Relaxed structures from a DFT study of these cases:
- tricarbonyl(trimethylenemethane)ruthenium adsorbed on a full inhibitor layer of butanethiol (bound by BuSH → C4H9S* + H*; 5.1 per nm²) on bare C54-TiSi2(001)
- the reaction Ru(tmm)(CO)3 → Ru(CO)3* + tmm* (Ru(tmm)(CO)3 = tricarbonyl(trimethylenemethane)ruthenium) at a full inhibitor layer of butanethiol (bound by BuSH → C4H9S* + H*; 5.1 per nm²) on bare C54-TiSi2(001)
- the reaction Ru(tmm)(CO)3 → Ru(tmm)(CO)2* + CO* (Ru(tmm)(CO)3 = tricarbonyl(trimethylenemethane)ruthenium) at a full inhibitor layer of butanethiol (bound by BuSH → C4H9S* + H*; 5.1 per nm²) on bare C54-TiSi2(001)
- the reaction [C4H9S]* + Ru(tmm)(CO)3 → [C4H9S]Ru(tmm)(CO)2* + CO (Ru(tmm)(CO)3 = tricarbonyl(trimethylenemethane)ruthenium) at a full inhibitor layer of butanethiol (bound by BuSH → C4H9S* + H*; 5.1 per nm²) on bare C54-TiSi2(001)
- tricarbonyl(trimethylenemethane)ruthenium adsorbed on a full inhibitor layer of butanethiol (bound by BuSH → C4H9S* + H*; 5.1 per nm²), less one molecule per cell, on bare C54-TiSi2(001)
- the reaction Ru(tmm)(CO)3 → Ru(tmm)(CO)2* + CO* (Ru(tmm)(CO)3 = tricarbonyl(trimethylenemethane)ruthenium) at a full inhibitor layer of butanethiol (bound by BuSH → C4H9S* + H*; 5.1 per nm²), less one molecule per cell, on bare C54-TiSi2(001)
- the reaction [C4H9S]* + Ru(tmm)(CO)3 → [C4H9S]Ru(tmm)(CO)2* + CO (Ru(tmm)(CO)3 = tricarbonyl(trimethylenemethane)ruthenium) at a full inhibitor layer of butanethiol (bound by BuSH → C4H9S* + H*; 5.1 per nm²), less one molecule per cell, on bare C54-TiSi2(001)
- the reaction Ru(tmm)(CO)3 → Ru(CO)3* + tmm* (Ru(tmm)(CO)3 = tricarbonyl(trimethylenemethane)ruthenium) at a full inhibitor layer of butanethiol (bound by BuSH → C4H9S* + H*; 5.1 per nm²), less one molecule per cell, on bare C54-TiSi2(001)

They can include metastable forms and reference structures, such as a clean host or a free molecule. Learned potentials proposed many of the starting structures, and made any amorphous part.

A slab (C39H86O3RuS8Si64Ti32), relaxed in r2SCAN+rVV10 with the first 48 atoms held:
233
Lattice="12.5473 0 0 -1.763 12.492 0 0 0 32.5" pbc="T T F"
Si 4.962 0.254 6
Ti 2.242 0.781 6
Si 12.07 1.307 6
Si 9.447 1.816 6
Ti 6.727 2.342 6
Si 4.008 2.869 6
Si 1.384 3.377 6
Ti 11.212 3.904 6
Si 8.493 4.43 6
Si 5.869 4.939 6
Ti 3.15 5.465 6
Si 0.43 5.992 6
Si 10.354 6.5 6
Ti 7.634 7.027 6
Si 4.915 7.553 6
Si 2.292 8.062 6
Ti -0.428 8.588 6
Si 9.4 9.115 6
Si 6.776 9.623 6
Ti 4.057 10.15 6
Si 1.338 10.676 6
Si -1.286 11.184 6
Ti 8.542 11.711 6
Si 5.822 12.238 6
Ti 0 0 8.127
Si 9.828 0.527 8.127
Si 7.204 1.035 8.127
Ti 4.485 1.562 8.127
Si 1.765 2.088 8.127
Si 11.689 2.596 8.127
Ti 8.97 3.123 8.127
Si 6.25 3.65 8.127
Si 3.627 4.158 8.127
Ti 0.907 4.684 8.127
Si 10.735 5.211 8.127
Si 8.112 5.719 8.127
Ti 5.392 6.246 8.127
Si 2.673 6.773 8.127
Si 0.049 7.281 8.127
Ti 9.877 7.808 8.127
Si 7.158 8.334 8.127
Si 4.534 8.842 8.127
Ti 1.815 9.369 8.127
Si -0.905 9.896 8.127
Si 9.019 10.404 8.127
Ti 6.299 10.931 8.127
Si 3.58 11.457 8.127
Si 0.956 11.965 8.127
Si 0.002 3.639 10.244
Si 6.323 7.26 10.219
Ti 3.591 7.789 10.234
Si 0.884 8.315 10.246
Si 5.274 9.849 10.228
Si 7.308 12.016 10.249
Si 3.585 0.503 10.253
Si 0.945 1.031 10.263
Ti 10.78 1.558 10.305
Si 8.046 2.11 10.268
Si 5.457 2.562 10.292
Ti 2.695 3.153 10.3
Si 9.901 4.202 10.261
Ti 7.197 4.676 10.274
Si 4.476 5.182 10.286
Si 1.834 5.718 10.268
Ti -0.857 6.237 10.294
Si 8.911 6.82 10.31
Si 10.758 8.856 10.263
Ti 8.043 9.393 10.348
Si 2.778 10.42 10.318
Ti 0.02 10.942 10.332
Si 9.86 11.392 10.292
Ti 4.566 12.455 10.396
Si 6.567 10.821 12.111
Si 11.48 0.163 12.326
Si 3.137 1.694 12.252
Si 10.239 3.006 12.315
Si -0.4 4.762 12.317
Si 6.569 5.955 12.292
Si 3.872 6.472 12.345
Si 2.757 8.982 12.276
Si 0.366 9.427 12.34
Ti 0.454 2.315 12.444
Si 11.073 7.583 12.365
Ti 5.694 8.448 12.398
Ti 8.554 0.933 12.472
Si 7.719 3.401 12.461
Ti 4.929 3.773 12.459
Si 2.221 4.512 12.511
Ti 9.414 5.556 12.483
Ti 1.232 6.952 12.454
Ti 10.341 10.055 12.491
Ti 2.281 11.689 12.474
Si -0.343 12.356 12.524
Si 8.344 8.125 12.586
Si 5.797 1.178 12.655
H 5.917 5.057 13.491
H 4.669 7.243 13.538
H 7.092 0.969 13.582
H 5.532 2.433 13.622
H 10.59 6.579 13.58
H 8.76 6.963 13.595
H 5.025 0.219 13.704
H 7.146 8.477 13.675
Si 8.212 11.457 13.661
S 4.066 10.009 13.751
S 3.312 3.76 14.408
S 8.556 4.364 14.465
S 0.721 11.545 14.472
S -0.053 1.851 14.699
S 0.612 6.543 14.705
S 9.313 9.931 14.866
S 9.319 0.606 14.973
H 7.232 6.343 15.024
H 3.121 6.018 15.243
H 2.83 8.483 15.171
H 5.423 11.97 15.209
H 2.476 1.307 15.319
H 11.284 3.811 15.423
C 3.429 9.377 15.364
H 4.758 5.358 15.464
H -1.037 8.095 15.495
H 0.554 8.853 15.462
H 4.041 0.517 15.568
H 6.732 1.904 15.621
C 3.693 5.142 15.557
C 7.627 5.492 15.584
C 2.96 0.387 15.653
C 0.023 7.937 15.731
H 2.761 10.167 15.717
C -0.397 3.263 15.806
H 0.46 3.939 15.768
H 10.179 11.995 15.842
C 7.812 0.056 15.89
H 6.788 4.921 15.989
H 5.411 9.762 16.156
C 10.074 10.965 16.195
H 9.438 6.434 16.258
H 4.91 8.089 16.263
H -1.472 10.55 16.326
C 7.068 1.262 16.444
C 4.55 9.118 16.365
C 8.557 5.946 16.695
H 6.38 11.901 16.707
H 6.163 0.878 16.929
H 8.619 2.677 16.907
H 2.243 4.57 17.028
C 3.328 4.722 16.969
C 2.559 0.029 17.071
H 7.598 7.817 17.144
H -0.29 12.396 17.123
H 11.022 2.093 17.203
C 11.9 2.75 17.214
H 3.793 3.757 17.196
H 8.921 5.067 17.238
C 0.209 7.591 17.2
H 8.243 11.277 17.259
H 1.238 11.556 17.35
C 7.869 2.09 17.447
H -0.379 6.696 17.434
H 1.257 7.315 17.374
H 0.201 2.127 17.527
C 9.238 10.864 17.458
H 6.373 3.655 17.626
H 3.358 6.725 17.739
C 7.869 6.894 17.67
H 9.086 9.81 17.718
H 2.512 2.038 17.829
C 4.064 9.388 17.788
H 10.899 4.53 17.89
H 0.402 9.618 17.892
H 3.772 10.442 17.854
H 4.073 1.26 17.985
C 3.762 5.744 18.009
H 4.853 5.845 17.974
H 6.929 6.441 18.005
H 3.151 8.812 17.983
H -1.227 8.986 17.981
C 2.994 1.088 18.079
H 8.422 1.42 18.116
C -0.176 8.722 18.144
C 11.696 3.863 18.234
C 6.979 3.013 18.271
H 0.055 4.478 18.288
H 11.794 0.152 18.368
H 9.697 7.635 18.572
C 9.854 11.6 18.643
H 6.03 9.641 18.666
H 5.373 8.013 18.833
C 5.112 9.073 18.845
H 6.286 2.439 18.893
H 7.563 3.66 18.93
C 8.739 7.207 18.879
H 10.834 11.168 18.873
O 4.945 12.251 19.159
C 3.319 5.37 19.416
H 8.956 6.298 19.447
C 2.655 0.697 19.511
H 2.229 5.306 19.475
H 1.577 0.565 19.634
H 10.439 2.722 19.58
C 11.356 3.318 19.615
H 8.254 7.916 19.554
C 0.043 8.356 19.605
H 3.724 4.396 19.707
H 7.98 11.982 19.663
H 1.095 8.124 19.796
H 4.756 9.321 19.848
H 1.37 12.242 19.782
H -0.543 7.474 19.878
C 8.958 11.537 19.874
H 12.156 2.669 19.986
H 2.981 1.456 20.225
H 3.651 6.104 20.153
H 8.792 10.5 20.181
H 11.21 4.117 20.345
H -0.242 9.17 20.276
C 4.723 12.221 20.282
H 9.397 12.071 20.719
H 6.712 10.45 21.764
H 8.963 0.358 21.985
O 2.017 10.27 22.079
C 2.912 10.982 22.1
Ru 4.443 12.129 22.162
C 5.252 1.289 22.329
O 4.713 2.292 22.445
C 5.982 10.549 22.558
C 8.22 0.411 22.771
H 5.572 9.626 22.949
H 8.18 1.338 23.329
C 6.047 11.694 23.413
C 4.955 11.832 24.326
H 4.522 10.94 24.76
H 6.647 0.243 24.921

A slab (C35H76O3RuS7Si64Ti32), relaxed in r2SCAN+rVV10 with the first 48 atoms held:
218
Lattice="12.5473 0 0 -1.763 12.492 0 0 0 30" pbc="T T F"
Si 4.962 0.254 6
Ti 2.242 0.781 6
Si 12.07 1.307 6
Si 9.447 1.816 6
Ti 6.727 2.342 6
Si 4.008 2.869 6
Si 1.384 3.377 6
Ti 11.212 3.904 6
Si 8.493 4.43 6
Si 5.869 4.939 6
Ti 3.15 5.465 6
Si 0.43 5.992 6
Si 10.354 6.5 6
Ti 7.634 7.027 6
Si 4.915 7.553 6
Si 2.292 8.062 6
Ti -0.428 8.588 6
Si 9.4 9.115 6
Si 6.776 9.623 6
Ti 4.057 10.15 6
Si 1.338 10.676 6
Si -1.286 11.184 6
Ti 8.542 11.711 6
Si 5.822 12.238 6
Ti 0 0 8.127
Si 9.828 0.527 8.127
Si 7.204 1.035 8.127
Ti 4.485 1.562 8.127
Si 1.765 2.088 8.127
Si 11.689 2.596 8.127
Ti 8.97 3.123 8.127
Si 6.25 3.65 8.127
Si 3.627 4.158 8.127
Ti 0.907 4.684 8.127
Si 10.735 5.211 8.127
Si 8.112 5.719 8.127
Ti 5.392 6.246 8.127
Si 2.673 6.773 8.127
Si 0.049 7.281 8.127
Ti 9.877 7.808 8.127
Si 7.158 8.334 8.127
Si 4.534 8.842 8.127
Ti 1.815 9.369 8.127
Si -0.905 9.896 8.127
Si 9.019 10.404 8.127
Ti 6.299 10.931 8.127
Si 3.58 11.457 8.127
Si 0.956 11.965 8.127
Si 0.002 3.642 10.244
Si 6.301 7.261 10.235
Ti 3.587 7.794 10.236
Si 0.867 8.307 10.249
Si 3.581 0.513 10.257
Si 0.931 1.042 10.252
Ti 10.773 1.565 10.32
Si 8.044 2.098 10.267
Si 5.455 2.575 10.293
Ti 2.692 3.165 10.302
Si 9.929 4.142 10.281
Ti 7.225 4.653 10.268
Si 4.499 5.18 10.304
Si 1.823 5.732 10.281
Ti 11.659 6.258 10.302
Si 8.929 6.769 10.274
Si 10.757 8.869 10.274
Ti 8.093 9.335 10.253
Si 5.334 9.919 10.279
Si 2.772 10.421 10.311
Ti 0.006 10.936 10.343
Si 9.847 11.413 10.262
Si 7.208 11.992 10.28
Ti 6.283 0.01 10.374
Si 7.151 10.603 12.177
Si 11.503 0.186 12.301
Si 3.163 1.711 12.259
Si -0.415 4.787 12.284
Si 6.768 5.979 12.294
Si 3.884 6.489 12.346
Si 2.742 9.009 12.279
Si 0.273 9.386 12.328
Ti 8.542 0.865 12.437
Ti 0.482 2.325 12.417
Si 7.747 3.343 12.421
Si 10.948 7.57 12.421
Ti 5.716 8.5 12.364
Si 10.314 2.922 12.485
Ti 4.948 3.772 12.473
Si 2.232 4.534 12.51
Ti 9.444 5.465 12.47
Ti 1.225 6.98 12.502
Si 8.361 8.056 12.464
Ti 10.143 10.089 12.468
Ti 2.323 11.715 12.458
Si -0.311 12.384 12.512
Si 5.895 1.166 12.733
H 5.951 5.17 13.429
H 4.716 7.248 13.508
H 10.556 6.559 13.642
H 7.233 8.527 13.621
S 4.15 10.113 13.595
H 5.014 0.234 13.728
H 7.156 0.819 13.719
H 5.546 2.411 13.668
Si 8.23 11.779 13.861
S 3.306 3.734 14.428
S 0.715 11.551 14.409
S 11.665 2.24 14.486
S 8.502 4.447 14.523
S 0.851 6.763 14.814
S 9.325 10.213 14.923
H 11.47 4.583 14.953
H 6.906 6.245 14.964
H 3.426 6.048 15.106
H 3.548 1.042 15.285
H 0.17 9.044 15.329
C 3.773 9.59 15.316
H 3.965 8.516 15.383
C 11.949 3.746 15.474
H 0.475 3.942 15.483
H 2.709 9.769 15.487
H 10.805 12.025 15.525
C 2.729 0.412 15.631
C 3.761 5.11 15.556
H 4.852 5.111 15.6
C 7.569 5.634 15.582
H 1.82 1.021 15.651
H 9.172 7.059 15.728
C 0.087 8.077 15.831
H -0.979 7.828 15.899
H 5.702 10.313 15.936
C 10.286 11.256 16.096
H 6.943 5.022 16.24
H 4.398 11.458 16.175
C 4.656 10.394 16.256
C 8.481 6.531 16.398
H 7.2 8.251 16.514
H 11.031 10.569 16.5
H 10.572 0.169 16.759
H 10.317 3.434 16.832
H 2.065 4.979 16.84
C 11.399 3.603 16.881
C 3.153 4.932 16.934
H 2.115 11.611 16.909
C 1.258 12.29 16.988
H 9.098 5.922 17.069
H 11.304 5.725 17.213
C 7.676 7.547 17.206
C 0.72 8.104 17.218
H 1.706 8.576 17.156
C 9.428 11.866 17.189
H 3.398 3.94 17.332
H 0.407 11.676 17.297
H 11.837 2.72 17.362
O 8.327 1.475 17.521
H 3.398 6.993 17.466
H 0.897 7.077 17.547
H 8.744 11.115 17.597
C 11.707 4.84 17.718
H 0.244 4.982 17.748
H 6.865 7.034 17.736
H 9.332 8.849 17.69
C 4.534 9.933 17.704
H 4.222 1.38 17.803
H 4.9 8.903 17.786
H 0.231 0.648 17.89
C 3.631 6.014 17.896
H -0.339 9.835 17.94
H 4.724 5.969 17.983
H 3.477 9.906 17.998
C 3.307 0.838 18.065
H 2.501 1.582 18.079
H 5.532 3.483 18.207
C 8.54 8.3 18.205
H -1.093 8.308 18.348
C -0.126 8.814 18.268
H 6.353 10.918 18.349
C 10.297 12.427 18.312
C 8.02 1.882 18.544
H 7.512 4.905 18.481
C 5.304 10.842 18.649
H 4.888 11.852 18.631
H 10.891 11.613 18.745
H 7.957 9.018 18.787
H 9.018 7.609 18.906
H 10.713 1.478 19.013
H 10.088 4.574 19.131
C 11.167 4.746 19.135
H 1.911 5.949 19.214
C 5.486 3.377 19.285
C 3.001 5.894 19.276
C 3.445 0.191 19.436
C 11.248 0.612 19.406
H 2.5 11.958 19.448
C 7.425 4.777 19.552
C 0.547 8.86 19.633
H 1.518 9.36 19.576
H 4.592 2.909 19.676
H 11.626 3.915 19.677
H 3.255 4.94 19.742
H 11.361 5.66 19.703
H 5.267 10.484 19.68
H 0.766 12.152 19.706
H 8.743 12.418 19.826
H 3.336 6.692 19.943
H 0.72 7.853 20.02
C 6.184 4.324 20.096
H 3.646 0.923 20.222
H 11.883 0.958 20.224
Ru 7.381 2.626 20.192
H 8.066 5.403 20.161
H -0.062 9.398 20.362
C 6.723 1.018 20.987
C 9.021 2.65 21.178
O 6.311 0.09 21.516
C 6.205 4.027 21.494
O 9.991 2.708 21.783
H 5.331 3.573 21.943
H 6.814 4.639 22.148

A slab (C35H76O3RuS7Si64Ti32), relaxed in r2SCAN+rVV10 with the first 48 atoms held:
218
Lattice="12.5473 0 0 -1.763 12.492 0 0 0 30" pbc="T T F"
Si 4.962 0.254 6
Ti 2.242 0.781 6
Si 12.07 1.307 6
Si 9.447 1.816 6
Ti 6.727 2.342 6
Si 4.008 2.869 6
Si 1.384 3.377 6
Ti 11.212 3.904 6
Si 8.493 4.43 6
Si 5.869 4.939 6
Ti 3.15 5.465 6
Si 0.43 5.992 6
Si 10.354 6.5 6
Ti 7.634 7.027 6
Si 4.915 7.553 6
Si 2.292 8.062 6
Ti -0.428 8.588 6
Si 9.4 9.115 6
Si 6.776 9.623 6
Ti 4.057 10.15 6
Si 1.338 10.676 6
Si -1.286 11.184 6
Ti 8.542 11.711 6
Si 5.822 12.238 6
Ti 0 0 8.127
Si 9.828 0.527 8.127
Si 7.204 1.035 8.127
Ti 4.485 1.562 8.127
Si 1.765 2.088 8.127
Si 11.689 2.596 8.127
Ti 8.97 3.123 8.127
Si 6.25 3.65 8.127
Si 3.627 4.158 8.127
Ti 0.907 4.684 8.127
Si 10.735 5.211 8.127
Si 8.112 5.719 8.127
Ti 5.392 6.246 8.127
Si 2.673 6.773 8.127
Si 0.049 7.281 8.127
Ti 9.877 7.808 8.127
Si 7.158 8.334 8.127
Si 4.534 8.842 8.127
Ti 1.815 9.369 8.127
Si -0.905 9.896 8.127
Si 9.019 10.404 8.127
Ti 6.299 10.931 8.127
Si 3.58 11.457 8.127
Si 0.956 11.965 8.127
Si 0.001 3.642 10.242
Si 6.291 7.269 10.238
Ti 3.585 7.802 10.23
Si 3.579 0.519 10.257
Si 0.941 1.033 10.256
Ti 10.782 1.55 10.298
Si 8.049 2.098 10.265
Si 5.444 2.581 10.295
Ti 2.692 3.165 10.303
Si 9.916 4.157 10.26
Ti 7.212 4.664 10.262
Si 4.488 5.186 10.312
Si 1.826 5.73 10.286
Ti 11.663 6.25 10.319
Si 8.925 6.777 10.269
Si 0.871 8.304 10.25
Si 10.753 8.872 10.272
Ti 8.086 9.345 10.257
Si 5.332 9.927 10.285
Si 2.773 10.414 10.309
Ti 0.011 10.934 10.345
Si 9.851 11.417 10.271
Si 7.212 11.994 10.287
Ti 6.282 0.015 10.37
Si 7.148 10.621 12.196
Si 11.485 0.201 12.333
Si 3.166 1.715 12.262
Si 10.225 2.956 12.329
Si -0.394 4.761 12.309
Si 6.751 5.988 12.296
Si 3.865 6.513 12.346
Si 2.731 8.992 12.288
Si 0.263 9.373 12.334
Ti 0.468 2.323 12.431
Si 7.69 3.343 12.412
Si 10.922 7.574 12.424
Ti 5.711 8.508 12.371
Ti 2.31 11.709 12.443
Ti 8.556 0.878 12.453
Ti 4.949 3.775 12.488
Si 2.239 4.524 12.532
Ti 9.416 5.472 12.459
Ti 1.208 6.955 12.502
Si 8.346 8.054 12.451
Ti 10.152 10.095 12.469
Si -0.323 12.373 12.51
Si 5.901 1.172 12.735
H 5.967 5.185 13.447
H 4.719 7.267 13.501
H 10.506 6.551 13.628
H 7.233 8.525 13.616
S 4.128 10.113 13.623
H 5.016 0.224 13.694
H 7.157 0.824 13.73
H 5.521 2.395 13.685
Si 8.241 11.789 13.902
S 0.752 11.545 14.426
S 3.351 3.845 14.464
S 8.508 4.402 14.493
S -0.078 1.829 14.672
S 0.663 6.551 14.776
S 9.289 10.135 14.887
H 3.389 6.191 15.013
H 7.088 6.329 15.026
H 2.955 1.327 15.07
H 11.93 4.127 15.219
H 3.175 8.637 15.289
H 0.642 8.916 15.327
C 3.635 9.627 15.329
H 4.903 5.367 15.44
C 3.815 5.301 15.483
C 3.084 0.367 15.576
C 7.713 5.645 15.605
H 2.869 10.348 15.623
H 4.159 0.201 15.695
H 10.683 2.989 15.744
C 11.762 3.162 15.701
H 9.375 7.001 15.677
H 10.83 11.801 15.713
C 0.25 8.013 15.8
H -0.844 8.097 15.809
H 5.513 10.483 15.982
H 5.4 8.745 16.189
C 10.257 11.003 16.183
H 7.066 5.085 16.287
C 4.83 9.678 16.272
C 8.774 6.409 16.378
H 10.957 10.247 16.542
H 1.364 0.728 16.787
C 2.385 0.362 16.919
C 3.337 5.181 16.918
H 9.463 5.705 16.856
H 7.545 8.082 16.935
H 8.892 12.459 16.939
H 0.904 3.298 17.021
H 2.255 5.343 16.954
C -0.181 3.152 17.093
H 1.87 7.682 17.167
C 0.79 7.858 17.215
O 8.046 0.268 17.341
H 3.518 4.17 17.291
C 9.355 11.528 17.285
H 0.555 11.839 17.319
H 6.023 3.167 17.403
H -0.688 5.2 17.438
H 3.952 7.184 17.406
C 8.161 7.325 17.432
H 3.215 2.249 17.451
H 8.534 10.825 17.466
H 12.209 2.173 17.562
H 1.011 9.946 17.637
H 0.357 6.966 17.682
H 9.892 8.597 17.652
C 4.373 9.904 17.713
H 5.137 5.96 17.793
C 4.062 6.175 17.818
H 3.978 10.924 17.797
C 3.133 1.254 17.9
H 8.368 3.806 17.882
H 3.533 9.24 17.942
H 4.16 0.885 18.01
H 10.677 4.061 18.046
C 11.753 4.243 17.961
H 7.49 6.742 18.074
C 0.518 9.078 18.087
H -0.554 9.295 18.078
C 7.756 0.87 18.269
C 9.225 8.003 18.282
H -1.556 12.381 18.395
C 5.835 3.234 18.469
H 6.361 10.293 18.488
C 10.108 11.771 18.588
H 5.806 8.638 18.731
C 5.486 9.684 18.728
H 4.8 3.167 18.773
H 9.839 7.265 18.806
C 8.114 3.865 18.934
H 8.787 8.671 19.028
H 10.476 10.814 18.976
H 1.459 1.763 19.18
H 10.664 0.938 19.274
C 2.467 1.352 19.264
C 6.738 3.964 19.303
C -0.173 4.326 19.348
H 0.906 4.487 19.283
C 3.561 6.14 19.253
H 2.498 6.386 19.303
C 0.977 8.915 19.529
H 8.865 4.297 19.585
H 2.056 8.763 19.592
C 9.239 12.453 19.631
H 2.393 0.37 19.738
Ru 7.186 1.976 19.721
H 3.687 5.143 19.684
H 5.162 9.94 19.739
H 3.03 1.999 19.943
H -0.334 3.4 19.907
H -0.597 5.146 19.933
H 4.1 6.847 19.889
H 8.347 11.859 19.853
H 0.495 8.051 19.996
H 0.732 9.797 20.123
C 5.892 0.738 20.389
H 11.539 0.117 20.569
C 6.471 3.862 20.705
O 3.353 12.482 20.775
C 8.514 1.582 21.043
H 5.442 3.818 21.039
H 7.18 4.29 21.403
O 9.277 1.41 21.877

A slab (C28H70S7Si64Ti32), relaxed in r2SCAN+rVV10 with the first 48 atoms held:
201
Lattice="12.5473 0 0 -1.763 12.492 0 0 0 27.5" pbc="T T F"
Si 4.962 0.254 6
Ti 2.242 0.781 6
Si 12.07 1.307 6
Si 9.447 1.816 6
Ti 6.727 2.342 6
Si 4.008 2.869 6
Si 1.384 3.377 6
Ti 11.212 3.904 6
Si 8.493 4.43 6
Si 5.869 4.939 6
Ti 3.15 5.465 6
Si 0.43 5.992 6
Si 10.354 6.5 6
Ti 7.634 7.027 6
Si 4.915 7.553 6
Si 2.292 8.062 6
Ti -0.428 8.588 6
Si 9.4 9.115 6
Si 6.776 9.623 6
Ti 4.057 10.15 6
Si 1.338 10.676 6
Si -1.286 11.184 6
Ti 8.542 11.711 6
Si 5.822 12.238 6
Ti 0 0 8.127
Si 9.828 0.527 8.127
Si 7.204 1.035 8.127
Ti 4.485 1.562 8.127
Si 1.765 2.088 8.127
Si 11.689 2.596 8.127
Ti 8.97 3.123 8.127
Si 6.25 3.65 8.127
Si 3.627 4.158 8.127
Ti 0.907 4.684 8.127
Si 10.735 5.211 8.127
Si 8.112 5.719 8.127
Ti 5.392 6.246 8.127
Si 2.673 6.773 8.127
Si 0.049 7.281 8.127
Ti 9.877 7.808 8.127
Si 7.158 8.334 8.127
Si 4.534 8.842 8.127
Ti 1.815 9.369 8.127
Si -0.905 9.896 8.127
Si 9.019 10.404 8.127
Ti 6.299 10.931 8.127
Si 3.58 11.457 8.127
Si 0.956 11.965 8.127
Si 0.003 3.641 10.246
Si 6.299 7.261 10.237
Ti 3.587 7.799 10.233
Si 0.866 8.31 10.25
Si 3.582 0.513 10.258
Si 0.929 1.042 10.252
Ti 10.774 1.562 10.319
Si 8.046 2.096 10.267
Si 5.451 2.576 10.295
Ti 2.691 3.166 10.3
Si 9.929 4.141 10.28
Ti 7.224 4.653 10.267
Si 4.497 5.182 10.307
Si 1.824 5.735 10.277
Ti 11.662 6.255 10.305
Si 8.93 6.769 10.273
Si 10.757 8.866 10.274
Ti 8.093 9.335 10.252
Si 5.333 9.92 10.28
Si 2.773 10.419 10.314
Ti 0.007 10.936 10.341
Si 9.848 11.411 10.262
Si 7.209 11.992 10.281
Ti 6.283 0.01 10.374
Si 7.153 10.602 12.178
Si 11.499 0.183 12.302
Si 3.16 1.711 12.258
Si -0.41 4.782 12.292
Si 6.771 5.981 12.296
Si 3.877 6.501 12.346
Si 2.739 9.005 12.285
Si 0.274 9.389 12.33
Ti 8.547 0.864 12.438
Ti 0.48 2.323 12.42
Si 7.739 3.338 12.416
Si 10.948 7.569 12.424
Ti 5.718 8.501 12.364
Si 10.314 2.921 12.482
Ti 4.945 3.772 12.474
Si 2.232 4.54 12.502
Ti 9.443 5.461 12.466
Ti 1.221 6.978 12.497
Si 8.361 8.055 12.462
Ti 10.149 10.087 12.466
Ti 2.32 11.716 12.46
Si -0.318 12.377 12.509
Si 5.897 1.172 12.737
H 5.954 5.175 13.429
H 4.715 7.252 13.509
H 10.545 6.553 13.638
H 7.235 8.528 13.619
S 4.149 10.118 13.591
H 5.015 0.234 13.728
H 7.158 0.821 13.723
H 5.538 2.41 13.677
Si 8.237 11.768 13.865
S 3.295 3.769 14.419
S 0.703 11.576 14.419
S 11.675 2.221 14.496
S 8.498 4.421 14.504
S 0.794 6.722 14.796
S 9.338 10.195 14.918
H 11.489 4.56 14.983
H 6.932 6.235 14.999
H 3.319 6.079 15.125
H 3.488 1.132 15.182
H 0.267 9.038 15.334
C 3.774 9.627 15.322
H 3.898 8.544 15.397
C 11.938 3.712 15.511
C 3.76 5.162 15.523
H 4.847 5.238 15.476
H 2.728 9.88 15.511
C 2.696 0.496 15.576
H 1.769 1.078 15.58
H 0.466 3.897 15.562
C 7.592 5.603 15.597
H 10.799 12.007 15.579
H 9.199 7.022 15.719
C 0.142 8.076 15.836
H -0.934 7.892 15.941
H 5.759 10.184 15.934
C 10.276 11.223 16.126
H 4.572 11.463 16.099
C 4.723 10.385 16.236
H 6.975 4.989 16.26
C 8.549 6.461 16.402
H 11.019 10.537 16.539
H 7.233 8.137 16.699
H 10.493 0.072 16.759
H 10.248 3.442 16.804
C 11.334 3.563 16.897
H 2.192 4.88 16.949
C 3.287 4.907 16.941
H 2.136 11.798 16.902
H 9.2 5.819 17.003
C 1.271 12.47 16.961
H 1.857 8.4 17.086
C 0.822 8.063 17.2
C 9.379 11.8 17.204
H 3.634 3.926 17.279
H 11.37 5.685 17.252
C 7.808 7.434 17.315
H 0.438 11.871 17.339
H 11.714 2.653 17.374
H 3.458 6.961 17.541
H 4.203 1.665 17.593
H 0.876 7.032 17.565
H 9.478 8.768 17.628
H 8.723 11.018 17.6
C 4.539 10.017 17.704
C 11.663 4.768 17.774
H 4.741 8.948 17.838
H 0.084 0.676 17.941
C 3.335 1.099 17.948
H 0.202 4.829 17.897
C 3.781 5.981 17.904
H 4.877 5.996 17.897
H 7.082 6.883 17.924
H 0.053 9.953 17.877
H 2.495 1.804 17.965
H 3.492 10.171 17.991
C 8.762 8.196 18.223
C 0.119 8.924 18.242
H 6.498 10.682 18.338
C 10.188 12.408 18.344
H -0.91 8.572 18.365
H 5.242 11.903 18.511
C 5.45 10.835 18.609
H 10.824 11.633 18.789
H 9.33 7.507 18.855
H 8.235 8.894 18.877
H 10.426 1.314 18.992
H 9.908 4.665 19.048
C 10.997 4.705 19.141
H 2.18 5.751 19.343
C 3.273 5.761 19.322
C 11.058 0.528 19.415
C 3.594 0.565 19.351
H 2.675 12.362 19.354
H 1.857 9.28 19.492
C 0.832 8.91 19.587
H 2.722 0.026 19.729
H 11.311 3.814 19.69
H 3.617 4.801 19.715
H 11.248 5.578 19.749
H 5.329 10.561 19.659
H 8.635 12.264 19.848
H 3.612 6.545 20.001
H 0.887 7.895 19.989
H 3.822 1.369 20.053
H 11.643 0.967 20.225
H 0.319 9.533 20.321
